Relaxed point defects in Cu2HgSiSe2S2 (C2)

Each is one defect in a periodic cell, named by the atoms that it adds and removes. Nearby atoms may have rearranged, and its site needn't be the most stable one. Unless it was free, the lattice is the bulk crystal's, which may come from another functional.

One Se vacancy (Cu12Hg6S12Se11Si6, charge +2), loosely relaxed in HSE06:
47
Lattice="3.3774 -8.4078 4.9871 3.3774 8.4078 4.9871 -5.1453 0 9.9773" pbc="T T T"
S 0.413 1.304 1.958
Cu 1.138 -2.915 3.52
Cu 1.462 2.421 3.583
Se -0.563 -1.245 4.195
Hg 3.323 5.653 4.992
Se 1.324 -4.003 5.702
Se 1.329 1.562 5.776
Cu -0.105 -0.359 6.409
Si 1.826 -2.198 6.896
S 3.781 -1.492 6.921
S 3.845 4.027 6.916
S -2.014 1.039 7.062
Si 2.101 -8.285 7.485
Si -3.854 0.026 7.537
Si 2.121 2.918 7.459
S 0.348 3.988 7.979
S 0.373 -1.598 8.225
Cu 4.496 -0.008 8.502
Cu -1.554 -2.845 8.56
Cu -1.453 2.669 8.56
Se 2.885 1.656 9.212
Se -3.182 -1.226 9.307
Hg 0.721 5.697 9.926
Hg 0.892 0.28 10.129
Hg 0.494 -5.925 10.217
Se -1.097 -3.978 10.681
Se 4.736 -1.15 10.708
Se -1.238 1.624 10.755
Cu -2.914 -0.013 11.426
Cu 2.946 2.761 11.38
Cu 3.211 -2.589 11.844
S 1.196 4.111 11.933
S 1.263 -1.493 11.976
Si -0.44 -2.684 12.474
Si -0.519 2.963 12.461
S -2.213 -1.588 12.948
S 3.764 1.322 12.964
S -2.283 4.082 12.961
Cu 1.961 0.002 13.575
Se 0.287 -4.014 14.178
Se 0.269 1.677 14.185
Hg -1.76 0.183 14.786
Hg -1.72 -5.502 14.904
Se 2.132 -1.181 15.728
Cu 0.425 -2.861 16.305
Cu 0.569 2.774 16.342
S 1.204 1.258 17.942

One Se vacancy (Cu12Hg6S12Se11Si6), loosely relaxed in HSE06:
47
Lattice="3.3774 -8.4078 4.9871 3.3774 8.4078 4.9871 -5.1453 0 9.9773" pbc="T T T"
S 0.404 1.245 1.959
Cu 1.083 -2.856 3.521
Cu 1.321 2.472 3.606
Se -0.599 -1.219 4.22
Hg 3.335 -0.019 4.997
Hg 3.369 5.656 5.006
Se 1.322 -4.019 5.663
Se 1.317 1.548 5.786
Cu -0.503 -0.056 6.377
S -2.243 1.301 6.888
S 3.852 4.004 6.943
S 3.738 -1.671 7.095
Si 2.035 -8.28 7.507
Si 1.951 -2.764 7.458
Si 2.105 2.897 7.474
S 0.262 -1.549 7.938
S 0.34 3.989 8.001
Cu -1.541 2.695 8.528
Cu 4.438 -0.053 8.575
Cu -1.489 -2.914 8.698
Se -3.175 -1.224 9.244
Se 2.774 1.604 9.236
Hg 1.625 -4.499 9.28
Hg 0.759 0.039 9.922
Hg 0.772 5.646 10.029
Se -0.895 -4.122 10.716
Se 4.732 -1.194 10.733
Se -1.22 1.597 10.722
Cu -2.903 -0.054 11.37
Cu 3.054 2.722 11.445
Cu 3.139 -2.633 11.805
S 1.23 -1.471 12.006
S 1.21 4.03 12.02
Si -0.464 -2.719 12.446
Si -0.467 -8.304 12.472
Si -0.52 2.867 12.491
S -2.214 -1.586 12.945
S -2.268 4.02 12.989
S 3.819 1.363 13.109
Cu 1.998 0.047 13.624
Se 0.23 -3.988 14.223
Se 0.186 1.573 14.245
Hg -1.789 -5.554 14.881
Se 2.139 -1.222 15.741
Cu 0.65 2.778 16.317
Cu 0.435 -2.868 16.38
S 1.123 1.203 17.942

One Se vacancy (Cu12Hg6S12Se11Si6, charge -1, atomic moments summing to 0.6 μB), relaxed in HSE06:
47
Lattice="3.3774 -8.4078 4.9871 3.3774 8.4078 4.9871 -5.1453 0 9.9773" pbc="T T T"
S 0.369 1.246 1.965
Cu 1.068 -2.841 3.518
Cu 1.24 2.51 3.632
Se -0.616 -1.205 4.208
Hg 3.311 -5.539 4.916
Hg 3.358 5.633 5
Se 1.286 -4.007 5.664
Se 1.335 1.526 5.79
Cu -0.528 -0.024 6.365
S -2.28 1.309 6.902
S 3.734 -1.596 7.003
S 3.827 3.993 6.955
Si 1.977 -2.754 7.463
Si 2.085 2.875 7.49
S 0.245 -1.549 7.9
S 0.346 3.989 8.055
Cu -1.561 2.716 8.534
Cu 4.422 -0.067 8.561
Cu -1.463 -2.922 8.709
Se -3.186 -1.238 9.241
Se 2.751 1.579 9.25
Hg 2.427 -4.339 9.55
Hg 0.735 -0.023 9.911
Hg 0.788 5.663 10.061
Se -0.88 -4.137 10.707
Se 4.707 -1.233 10.718
Se -1.224 1.588 10.716
Cu -2.946 -0.036 11.358
Cu 3.041 2.715 11.436
Cu 3.088 -2.735 11.712
S 1.207 -1.504 12.005
S 1.202 4.026 12.03
Si -0.514 -2.746 12.411
Si -0.487 -8.304 12.479
Si 5.36 0.121 12.476
Si -0.53 2.863 12.483
S -2.24 -1.574 12.927
S -2.292 4.005 12.976
S 3.782 1.332 13.084
Cu 1.976 0.01 13.585
Se 0.191 -3.985 14.221
Se 0.194 1.594 14.234
Hg -1.762 -0.018 14.955
Se 2.13 -1.22 15.741
Cu 0.649 2.825 16.34
Cu 0.413 -2.863 16.38
S 1.104 1.208 17.945

One Se vacancy (Cu12Hg6S12Se11Si6, charge -2), relaxed in HSE06:
47
Lattice="3.3774 -8.4078 4.9871 3.3774 8.4078 4.9871 -5.1453 0 9.9773" pbc="T T T"
S 0.37 1.289 1.942
Cu 1.075 -2.821 3.5
Cu 1.235 2.52 3.645
Se -0.593 -1.158 4.18
Hg 3.244 -5.483 4.898
Hg 3.336 5.638 4.986
Se 1.235 -3.981 5.625
Se 1.37 1.512 5.795
Cu -0.549 0.008 6.349
S -2.303 1.336 6.902
S 3.816 4.004 6.942
S 3.716 -1.639 6.995
Si 2.081 2.875 7.491
Si 1.981 -2.878 7.574
S 0.225 -1.551 7.836
S 0.383 4.016 8.116
Cu 4.407 -0.093 8.534
Cu -1.545 2.741 8.525
Cu -1.452 -2.898 8.71
Se -3.205 -1.226 9.236
Se 2.739 1.558 9.236
Hg 2.468 -4.482 9.799
Hg 0.708 -0.081 9.84
Hg 0.87 5.674 10.1
Se -0.91 -4.124 10.707
Se 4.698 -1.226 10.716
Se -1.208 1.591 10.703
Cu -2.949 -0.012 11.352
Cu 3.052 2.71 11.4
Cu 3.093 -2.742 11.719
S 1.204 -1.5 11.991
S 1.216 4.012 12.058
Si -0.521 -2.73 12.401
Si 5.369 0.153 12.45
Si -0.499 -8.294 12.469
Si -0.522 2.856 12.48
S -2.233 -1.548 12.915
S -2.285 3.998 12.963
S 3.777 1.343 13.064
Cu 1.992 -0.003 13.578
Se 0.18 -3.978 14.207
Se 0.206 1.589 14.225
Hg -1.704 -0.047 15.031
Se 2.157 -1.232 15.731
Cu 0.615 2.829 16.333
Cu 0.409 -2.863 16.372
S 1.089 1.207 17.941

One Se vacancy (Cu12Hg6S12Se11Si6, charge +1, atomic moments summing to 0.6 μB), relaxed in HSE06:
47
Lattice="3.3774 -8.4078 4.9871 3.3774 8.4078 4.9871 -5.1453 0 9.9773" pbc="T T T"
S 0.417 1.263 1.935
Cu 1.487 2.376 3.54
Cu 1.155 -2.946 3.584
Se -0.571 -1.237 4.192
Hg 3.313 5.653 4.98
Se 1.37 -4.024 5.745
Se 1.334 1.606 5.766
Cu -0.125 -0.29 6.424
Si 1.814 -1.941 6.599
S 3.85 4.054 6.918
S 3.887 -1.561 7.007
S -2.026 1.073 7.063
Si 2.125 2.938 7.449
Si 2.102 -8.314 7.473
Si -3.848 0.035 7.539
S 0.352 4.006 7.987
S 0.395 -1.679 8.186
Cu 4.495 0.03 8.491
Cu -1.544 -2.863 8.552
Cu -1.437 2.667 8.581
Se 2.856 1.661 9.196
Se -3.176 -1.237 9.296
Hg 0.843 0.16 9.909
Hg 0.752 5.688 9.944
Hg 0.487 -5.935 10.174
Se -1.097 -3.987 10.69
Se 4.717 -1.154 10.691
Se -1.199 1.576 10.749
Cu -2.893 -0.039 11.436
Cu 2.985 2.769 11.36
Cu 3.187 -2.578 11.852
S 1.213 4.071 11.944
S 1.246 -1.476 11.958
Si -0.425 -2.688 12.479
Si -0.495 2.91 12.462
S 3.759 1.299 12.939
S -2.198 -1.608 12.963
S -2.249 4.04 12.953
Cu 1.954 -0.009 13.575
Se 0.317 -4.019 14.174
Se 0.248 1.63 14.208
Hg -1.745 -5.45 14.906
Hg -1.727 0.081 14.945
Se 2.161 -1.19 15.734
Cu 0.472 -2.894 16.311
Cu 0.565 2.779 16.346
S 1.222 1.269 17.952

One Si vacancy (Cu12Hg6S12Se12Si5, charge -4), loosely relaxed in r2SCAN:
47
Lattice="3.3774 -8.4078 4.9871 3.3774 8.4078 4.9871 -5.1453 0 9.9773" pbc="T T T"
S 0.577 1.15 2.166
Cu 1.172 2.767 3.557
Cu 1.019 -2.789 3.663
Se -0.518 -1.048 4.14
Hg 3.221 0.016 4.94
Hg 3.1 5.829 4.948
Hg 3.502 -5.785 5.321
Se 1.409 -4.032 5.72
Se 1.324 1.672 5.754
Cu -0.342 -0.138 6.311
S 3.81 -1.536 6.983
S -2.109 1.264 6.988
S 3.845 4.102 6.99
Si 2.093 -2.741 7.478
Si 2.095 2.975 7.479
S 0.375 -1.537 7.975
S 0.342 4.1 7.969
Cu -1.441 -2.811 8.609
Cu 4.515 -0.137 8.65
Cu -1.449 2.78 8.569
Se 2.779 -4.026 9.241
Se -3.132 -1.178 9.237
Se 2.865 1.679 9.21
Hg 0.689 -5.774 9.623
Hg 0.971 0.015 10.015
Hg 1.092 5.821 10.005
Se -1.154 -4.031 10.706
Se -1.092 1.61 10.69
Se 4.703 -1.057 10.816
Cu 3.161 -2.793 11.299
Cu -2.829 0.006 11.375
Cu 3.015 2.764 11.415
S 1.277 -1.597 12.039
S 1.247 4.101 12.012
Si -0.478 -8.285 12.466
Si -0.479 -2.734 12.467
Si -0.478 2.938 12.468
S 3.617 1.138 12.794
S -2.236 -1.599 12.899
S -2.204 4.098 12.929
Cu 1.87 0.005 13.563
Se 0.194 -4.025 14.235
Se 0.138 1.616 14.249
Se 2.178 -1.184 15.701
Cu 0.48 -2.814 16.334
Cu 0.484 2.774 16.374
S 1.146 1.254 17.949

One Si vacancy (Cu12Hg6S12Se12Si5, charge -2), loosely relaxed in r2SCAN:
47
Lattice="3.3774 -8.4078 4.9871 3.3774 8.4078 4.9871 -5.1453 0 9.9773" pbc="T T T"
S 0.603 1.153 2.192
Cu 1.034 -2.806 3.633
Cu 1.172 2.793 3.58
Se -0.477 -1.059 4.139
Hg 3.253 0.028 4.942
Hg 3.141 5.844 4.916
Hg 3.405 -5.822 5.301
Se 1.379 -3.999 5.713
Se 1.328 1.663 5.759
Cu -0.336 -0.157 6.298
S 3.832 -1.533 6.969
S -2.1 1.262 7.005
S 3.826 4.107 6.975
Si 2.097 -2.698 7.474
Si 2.09 2.963 7.495
S 0.358 -1.534 7.983
S 0.344 4.111 7.995
Cu -1.446 -2.833 8.602
Cu -1.425 2.789 8.6
Cu 4.531 -0.163 8.672
Se 2.771 -4.018 9.221
Se -3.13 -1.188 9.231
Se 2.861 1.655 9.227
Hg 0.656 -5.794 9.711
Hg 0.961 -0.019 10.045
Hg 1.011 5.901 9.978
Se -1.16 -4.037 10.702
Se -1.105 1.582 10.695
Se 4.691 -1.094 10.821
Cu 3.154 -2.836 11.302
Cu -2.837 0.012 11.365
Cu 2.992 2.784 11.398
S 1.237 4.117 11.976
S 1.292 -1.609 12.072
Si -0.482 -8.276 12.475
Si -0.467 -2.764 12.48
Si -0.48 2.934 12.458
S 3.669 1.182 12.784
S -2.211 -1.604 12.902
S -2.218 4.1 12.913
Cu 1.933 0.063 13.552
Se 0.163 -4.082 14.241
Se 0.158 1.612 14.234
Se 2.159 -1.161 15.693
Cu 0.492 -2.832 16.284
Cu 0.451 2.791 16.357
S 1.129 1.261 17.94

One Si vacancy (Cu12Hg6S12Se12Si5, charge -3, atomic moments summing to 0.8 μB), loosely relaxed in r2SCAN:
47
Lattice="3.3774 -8.4078 4.9871 3.3774 8.4078 4.9871 -5.1453 0 9.9773" pbc="T T T"
S 0.536 1.179 2.18
Cu 1.188 2.781 3.57
Cu 1.03 -2.801 3.659
Se -0.511 -1.067 4.149
Hg 3.216 0.001 4.924
Hg 3.114 5.863 4.929
Hg 3.493 -5.807 5.275
Se 1.401 -4.022 5.725
Se 1.327 1.667 5.752
Cu -0.346 -0.15 6.305
S 3.811 -1.528 6.978
S -2.101 1.267 6.997
S 3.833 4.121 6.981
Si 2.088 -2.715 7.477
Si 2.092 2.976 7.477
S 0.362 -1.533 7.981
S 0.343 4.109 7.974
Cu -1.453 -2.812 8.632
Cu -1.438 2.791 8.585
Cu 4.519 -0.147 8.655
Se 2.787 -4.007 9.236
Se -3.132 -1.163 9.241
Se 2.865 1.671 9.202
Hg 0.751 -5.807 9.654
Hg 0.961 0.012 10.018
Hg 1.055 5.834 10.014
Se -1.137 -4.059 10.696
Se -1.105 1.602 10.699
Se 4.687 -1.056 10.821
Cu 3.151 -2.794 11.309
Cu -2.874 0.043 11.387
Cu 3.016 2.79 11.39
S 1.261 -1.597 12.045
S 1.252 4.106 12.018
Si -0.481 -8.277 12.466
Si -0.486 -2.755 12.46
Si -0.477 2.933 12.468
S 3.582 1.154 12.781
S -2.239 -1.599 12.876
S -2.2 4.106 12.933
Cu 1.866 0.006 13.581
Se 0.184 -4.036 14.238
Se 0.139 1.599 14.244
Se 2.171 -1.191 15.711
Cu 0.467 -2.822 16.329
Cu 0.459 2.798 16.349
S 1.132 1.262 17.924

One Si vacancy (Cu12Hg6S12Se12Si5), loosely relaxed in r2SCAN:
47
Lattice="3.3774 -8.4078 4.9871 3.3774 8.4078 4.9871 -5.1453 0 9.9773" pbc="T T T"
S 0.639 1.24 2.093
Cu 0.944 -2.833 3.536
Cu 1.126 2.848 3.477
Se -0.743 -1.158 3.605
Hg 3.262 -0.027 4.862
Hg 3.096 5.715 5.02
Hg 3.412 -5.678 5.277
Se 1.356 -3.961 5.676
Se 1.323 1.574 5.672
Cu -0.233 0.167 6.791
S 3.862 -1.583 6.943
S -2.149 1.285 6.969
S 3.829 3.96 6.964
Si 2.092 -2.705 7.475
Si 2.097 2.807 7.475
S 0.32 -1.583 8.009
S 0.358 3.952 7.983
Cu 4.416 0.165 8.168
Cu -1.488 2.765 8.571
Cu -1.542 -2.804 8.652
Se 2.837 -3.946 9.282
Se -3.208 -1.202 9.273
Se 2.867 1.579 9.285
Hg 0.78 -5.663 9.667
Hg 1.078 5.702 9.929
Hg 0.923 -0.026 10.082
Se -1.156 -4.05 10.692
Se -1.126 1.623 10.687
Cu -2.796 0.019 11.347
Cu 3.236 -2.823 11.43
Se 4.929 -1.151 11.364
Cu 3.056 2.844 11.488
S 1.254 4.136 11.996
S 1.298 -1.621 12.063
Si -0.476 -8.319 12.464
Si -0.477 -2.777 12.466
Si -0.477 2.939 12.466
S -2.259 -1.629 12.869
S 3.548 1.236 12.867
S -2.211 4.134 12.937
Cu 1.837 0.019 13.593
Se 0.196 -4.048 14.243
Se 0.169 1.624 14.246
Se 2.251 -1.207 15.661
Cu 0.58 -2.806 16.285
Cu 0.523 2.763 16.361
S 1.189 1.278 17.957

One Si vacancy (Cu12Hg6S12Se12Si5, charge +2), relaxed in r2SCAN:
47
Lattice="3.3774 -8.4078 4.9871 3.3774 8.4078 4.9871 -5.1453 0 9.9773" pbc="T T T"
S 0.574 1.301 1.963
Se -1.212 0.074 2.651
Cu 1.495 -3.186 3.524
Cu 1.142 2.767 3.511
Hg 3.293 -5.493 4.893
Hg 3.326 5.714 4.942
Hg 3.373 0.011 5.003
Se 1.295 -3.95 5.73
Se 1.369 1.617 5.699
Cu -0.157 0.228 6.871
S 3.821 4.08 6.938
S 3.881 -1.554 6.995
S -2.097 1.297 7.006
Si 2.113 -2.671 7.469
Si 2.106 2.908 7.469
S 0.337 4.082 7.904
S 0.323 -1.602 7.983
Cu -1.472 -2.868 8.621
Cu 4.503 -0.075 8.592
Cu -1.43 2.789 8.596
Se 2.822 -4.023 9.192
Se -3.125 -1.2 9.244
Se 2.818 1.623 9.221
Hg 0.778 -5.55 9.951
Hg 0.802 0.044 9.957
Hg 0.46 5.339 10.072
Se -1.199 -3.999 10.737
Se 4.635 -1.227 10.655
Se -1.192 1.617 10.724
Cu 3.008 -2.865 11.274
Cu -2.859 -0.015 11.362
Cu 3.035 2.75 11.36
S 1.272 -1.531 11.987
S 1.286 4.014 12.064
Si -0.443 -8.289 12.495
Si -0.466 -2.686 12.474
Si -0.493 2.875 12.517
S -2.243 -1.552 12.947
S 3.611 1.291 12.916
S -2.226 4.067 12.937
Cu 1.872 0.033 13.541
Se 0.241 -3.992 14.232
Se 0.228 1.613 14.29
Se 2.234 -1.144 15.668
Cu 0.56 -2.81 16.333
Cu 0.496 2.8 16.415
S 1.143 1.22 17.92

One Si vacancy (Cu12Hg6S12Se12Si5, charge -1, atomic moments summing to 0.8 μB), loosely relaxed in r2SCAN:
47
Lattice="3.3774 -8.4078 4.9871 3.3774 8.4078 4.9871 -5.1453 0 9.9773" pbc="T T T"
S 0.835 1.281 2.025
Cu 1.143 2.787 3.621
Cu 1.178 -3.068 3.675
Hg -0.936 -1.697 4.698
Hg 3.277 0.012 4.982
Hg 3.333 5.719 4.982
Se 1.276 1.576 5.744
Se 1.364 -4.152 5.787
Cu -0.329 0.024 6.693
S 3.828 -1.634 6.933
S -2.159 1.3 7.037
S 3.765 4.054 6.988
Se 1.974 -8.065 7.301
Si 2.082 -2.765 7.479
Si 1.983 2.93 7.5
S 0.347 -1.626 8.047
S 0.384 4.135 8.109
Cu 4.439 -0.122 8.508
Cu -1.544 -2.868 8.551
Cu -1.405 2.804 8.59
Se 2.83 1.627 9.205
Se 2.75 -4.079 9.26
Se -3.146 -1.164 9.255
Hg 0.664 -5.715 9.84
Hg 0.923 0.013 10.056
Se 4.52 -1.314 10.573
Se -1.255 -4.033 10.702
Se -1.109 1.608 10.708
Cu 2.99 -2.989 11.409
Cu -2.671 -0.09 11.377
Cu 2.786 2.835 11.37
S 1.094 4.215 11.876
S 1.199 -1.622 12.056
Si -0.539 -2.795 12.493
Si -0.465 2.967 12.466
S 3.214 1.276 12.895
S -2.31 -1.651 12.981
S -2.245 4.073 12.961
Cu 1.677 -0.139 13.76
Se 0.231 -4.023 14.26
Se 0.123 1.628 14.279
Hg -1.671 -5.704 15.033
Se 2.443 -1.33 15.677
Cu 0.62 -2.789 16.339
Cu 0.426 2.767 16.402
Si 2.854 0.059 17.397
S 1.103 1.204 17.929

One Si vacancy (Cu12Hg6S12Se12Si5, charge +1, atomic moments summing to 0.7 μB), relaxed in r2SCAN:
47
Lattice="3.3774 -8.4078 4.9871 3.3774 8.4078 4.9871 -5.1453 0 9.9773" pbc="T T T"
S 0.836 1.306 1.995
Cu 1.498 -3.223 3.558
Cu 1.179 2.824 3.553
Hg 3.295 0.003 4.985
Hg 3.346 5.759 4.975
Hg 3.426 -5.607 5.09
Se 1.332 -4.036 5.742
Se 1.337 1.641 5.713
Cu -0.178 0.237 6.895
S 3.823 4.084 6.944
S 3.857 -1.556 6.973
S -2.112 1.324 6.995
Se 2.106 -8.189 7.472
Si 2.11 -2.701 7.453
Si 2.114 2.916 7.476
S 0.354 4.101 7.909
S 0.331 -1.607 7.968
Cu -1.459 -2.86 8.627
Cu 4.516 -0.086 8.57
Cu -1.414 2.806 8.581
Se 2.787 -4.043 9.197
Se -3.103 -1.187 9.233
Se 2.862 1.635 9.212
Hg 0.725 -5.632 9.818
Hg 0.884 0.03 9.946
Hg 0.453 5.402 10.053
Se 4.624 -1.253 10.635
Se -1.195 -4.024 10.725
Se -1.093 1.643 10.697
Cu 2.996 -2.88 11.284
Cu -2.686 -0.056 11.338
Cu 2.974 2.746 11.362
S 1.248 -1.564 11.978
S 1.272 4.065 12.051
Si -0.45 -8.26 12.504
Si -0.476 -2.731 12.469
Si -0.492 2.919 12.509
S -2.244 -1.592 12.942
S 3.378 1.251 12.938
S -2.202 4.124 12.948
Cu 1.68 -0.03 13.574
Se 0.249 -3.995 14.233
Se 0.134 1.641 14.302
Se 2.204 -1.122 15.69
Cu 0.545 -2.805 16.337
Cu 0.496 2.796 16.429
S 1.148 1.246 17.954

One Si vacancy (Cu12Hg6S12Se12Si5, charge +2), loosely relaxed in HSE06:
47
Lattice="3.3774 -8.4078 4.9871 3.3774 8.4078 4.9871 -5.1453 0 9.9773" pbc="T T T"
S 0.484 1.296 1.934
Se -1.241 0.06 2.595
Cu 1.125 2.753 3.526
Cu 1.46 -3.143 3.55
Hg 3.394 0.022 5.021
Se 1.389 1.62 5.711
Se 1.317 -3.958 5.755
Cu -0.158 0.204 6.833
S 3.792 4.089 6.949
S 3.862 -1.55 6.997
S -2.115 1.279 6.972
Si 2.119 -2.673 7.479
Si 2.099 2.904 7.477
S 0.359 4.084 7.933
S 0.355 -1.598 8.003
Cu -1.471 -2.855 8.619
Cu 4.51 -0.038 8.579
Cu -1.449 2.783 8.573
Se 2.836 -4.001 9.2
Se -3.138 -1.189 9.231
Se 2.796 1.61 9.211
Hg 0.815 -5.479 10.015
Hg 0.783 0.051 9.981
Hg 0.422 5.293 10.118
Se -1.204 -3.986 10.749
Se 4.699 -1.224 10.663
Se -1.204 1.617 10.726
Cu 3.014 -2.85 11.305
Cu 3.043 2.732 11.341
Cu -2.884 -0.014 11.367
S 1.248 -1.527 11.97
S 1.268 3.986 12.069
Si -0.447 -8.297 12.481
Si -0.476 -2.672 12.472
Si -0.498 2.85 12.513
S 3.695 1.298 12.947
S -2.217 4.043 12.94
S -2.224 -1.532 12.972
Cu 1.904 0.023 13.53
Se 0.233 -3.982 14.209
Se 0.228 1.597 14.266
Hg -1.851 -5.466 14.826
Hg -1.762 5.652 14.891
Se 2.244 -1.152 15.672
Cu 0.547 -2.815 16.328
Cu 0.476 2.801 16.388
S 1.173 1.235 17.916

One Si vacancy (Cu12Hg6S12Se12Si5, charge +1, atomic moments summing to 0.7 μB), relaxed in HSE06:
47
Lattice="3.3774 -8.4078 4.9871 3.3774 8.4078 4.9871 -5.1453 0 9.9773" pbc="T T T"
S 0.765 1.297 1.962
Cu 1.164 2.818 3.541
Cu 1.481 -3.19 3.575
Hg 3.311 0.021 4.99
Se 1.36 1.649 5.722
Se 1.37 -4.054 5.76
Cu -0.187 0.222 6.855
S 3.801 4.093 6.949
S 3.829 -1.551 6.961
S -2.137 1.31 6.961
Se 2.072 -8.223 7.459
Si 2.114 -2.711 7.459
Si 2.115 2.907 7.483
S 0.376 4.094 7.935
S 0.365 -1.597 7.986
Cu -1.449 -2.851 8.629
Cu 4.517 -0.064 8.555
Cu -1.435 2.796 8.559
Se 2.785 -4.034 9.198
Se -3.108 -1.186 9.225
Se 2.84 1.629 9.215
Hg 0.729 -5.582 9.848
Hg 0.87 0.038 9.963
Hg 0.408 5.36 10.079
Se 4.663 -1.241 10.641
Se -1.199 -4.018 10.74
Se -1.098 1.644 10.699
Cu 2.999 -2.878 11.297
Cu -2.698 -0.054 11.335
Cu 2.986 2.751 11.371
S 1.232 -1.56 11.965
S 1.247 4.056 12.052
Si -0.449 -8.275 12.499
Si -0.477 -2.724 12.468
Si -0.497 2.902 12.508
S -2.193 4.116 12.945
S -2.218 -1.574 12.962
S 3.444 1.257 12.968
Cu 1.697 -0.03 13.572
Se 0.249 -3.987 14.212
Se 0.133 1.632 14.287
Hg -1.769 5.732 14.933
Hg -1.69 -5.588 15.048
Se 2.213 -1.128 15.693
Cu 0.528 -2.798 16.325
Cu 0.488 2.793 16.428
S 1.181 1.249 17.967

One Si vacancy (Cu12Hg6S12Se12Si5), loosely relaxed in HSE06:
47
Lattice="3.3774 -8.4078 4.9871 3.3774 8.4078 4.9871 -5.1453 0 9.9773" pbc="T T T"
S 0.489 1.319 1.943
Cu 1.096 2.746 3.59
Cu 1.146 -3.031 3.664
Hg 3.366 0.023 5
Se 1.33 1.539 5.722
Se 1.371 -4.087 5.808
Cu -0.31 0.011 6.653
S 3.85 -1.609 6.958
S -2.158 1.279 7.01
S 3.737 4.049 6.972
Se 2.065 -8.299 7.509
Si 2.102 -2.712 7.492
Si 1.972 2.912 7.473
S 0.363 -1.614 8.062
S 0.393 4.115 8.108
Cu -1.545 -2.866 8.544
Cu 4.453 -0.083 8.542
Cu -1.414 2.8 8.583
Se 2.786 -4.02 9.247
Se -3.196 -1.177 9.236
Se 2.776 1.605 9.182
Hg 2.206 6.416 9.88
Hg 0.74 -5.566 9.997
Hg 0.816 0.063 10.055
Se 4.611 -1.269 10.633
Se -1.251 -3.988 10.731
Se -1.224 1.594 10.741
Cu 3.013 -2.96 11.421
Cu -2.896 -0.039 11.386
Cu 2.861 2.786 11.351
S 1.126 4.107 11.916
S 1.199 -1.567 12.022
Si -0.542 -2.705 12.489
Si -0.473 2.901 12.475
S 3.566 1.299 12.896
S -2.32 -1.594 12.997
S -2.25 4.012 12.951
Cu 1.881 -0.077 13.717
Se 0.22 -3.99 14.217
Se 0.196 1.578 14.241
Hg -1.789 -5.552 14.797
Hg -1.776 5.623 14.906
Se 2.468 -1.334 15.69
Cu 0.644 -2.795 16.326
Cu 0.418 2.779 16.36
Si 2.867 0.054 17.387
S 1.12 1.203 17.89

One Si vacancy (Cu12Hg6S12Se12Si5, charge -1, atomic moments summing to 0.7 μB), relaxed in HSE06:
47
Lattice="3.3774 -8.4078 4.9871 3.3774 8.4078 4.9871 -5.1453 0 9.9773" pbc="T T T"
S 0.733 1.281 1.978
Cu 1.115 2.779 3.598
Cu 1.191 -3.08 3.68
Hg -1.017 -1.783 4.736
Hg 3.295 0.026 4.984
Hg 3.359 5.698 4.966
Se 1.305 1.574 5.742
Se 1.388 -4.163 5.811
Cu -0.321 0.033 6.695
S 3.809 -1.63 6.923
S -2.185 1.293 7.005
S 3.746 4.054 6.969
Si 2.086 -2.765 7.483
Si 1.989 2.918 7.491
S 0.373 -1.622 8.064
S 0.412 4.122 8.115
Cu -1.538 -2.871 8.549
Cu 4.442 -0.108 8.501
Cu -1.4 2.798 8.575
Se -3.162 -1.169 9.234
Se 2.811 1.624 9.198
Se 2.734 -4.069 9.253
Hg 0.67 -5.67 9.874
Hg 0.9 0.041 10.054
Se 4.569 -1.296 10.594
Se -1.246 -4.027 10.723
Se -1.128 1.603 10.725
Cu 2.995 -2.984 11.424
Cu -2.716 -0.085 11.375
Cu 2.785 2.847 11.378
S 1.064 4.203 11.88
S 1.189 -1.6 12.035
Se 5.321 0.286 12.294
Si -0.534 -2.773 12.488
Si -0.476 2.95 12.476
S 3.299 1.29 12.917
S -2.291 -1.637 12.995
S -2.243 4.064 12.971
Cu 1.725 -0.14 13.768
Se 0.233 -4.012 14.229
Se 0.128 1.609 14.256
Hg -1.655 -5.663 14.994
Se 2.468 -1.331 15.706
Cu 0.627 -2.781 16.335
Cu 0.427 2.762 16.396
Si 2.847 0.064 17.404
S 1.123 1.219 17.952

One Si vacancy (Cu12Hg6S12Se12Si5, charge -2), relaxed in HSE06:
47
Lattice="3.3774 -8.4078 4.9871 3.3774 8.4078 4.9871 -5.1453 0 9.9773" pbc="T T T"
S 0.517 1.126 2.18
Cu 1.045 -2.824 3.643
Cu 1.152 2.775 3.558
Se -0.473 -1.063 4.134
Hg 3.247 0.04 4.926
Hg 3.155 5.845 4.911
Hg 3.415 -5.814 5.281
Se 1.393 -4.012 5.745
Se 1.331 1.66 5.763
Cu -0.351 -0.148 6.307
S 3.807 -1.52 6.943
S -2.129 1.27 6.982
S 3.805 4.108 6.962
Si 2.096 -2.684 7.477
Si 2.093 2.953 7.493
S 0.379 -1.52 8.005
S 0.377 4.113 8.012
Cu -1.451 -2.824 8.605
Cu -1.43 2.799 8.582
Cu 4.543 -0.161 8.662
Se 2.755 -4.021 9.197
Se -3.154 -1.182 9.226
Se 2.857 1.647 9.216
Hg 0.662 -5.788 9.719
Hg 0.994 5.9 9.977
Hg 0.961 0.001 10.052
Se -1.14 -4.044 10.71
Se -1.092 1.588 10.697
Se 4.708 -1.091 10.829
Cu 3.159 -2.842 11.299
Cu -2.865 0.036 11.369
Cu 3.003 2.773 11.415
S 1.222 4.116 11.961
S 1.277 -1.613 12.054
Si -0.479 -8.28 12.477
Si -0.469 -2.769 12.479
Si -0.479 2.927 12.458
S 3.722 1.159 12.797
S -2.2 -1.599 12.904
S -2.206 4.089 12.935
Cu 1.944 0.066 13.551
Se 0.147 -4.078 14.239
Se 0.147 1.61 14.228
Se 2.185 -1.16 15.705
Cu 0.495 -2.823 16.298
Cu 0.461 2.793 16.372
S 1.161 1.264 17.966
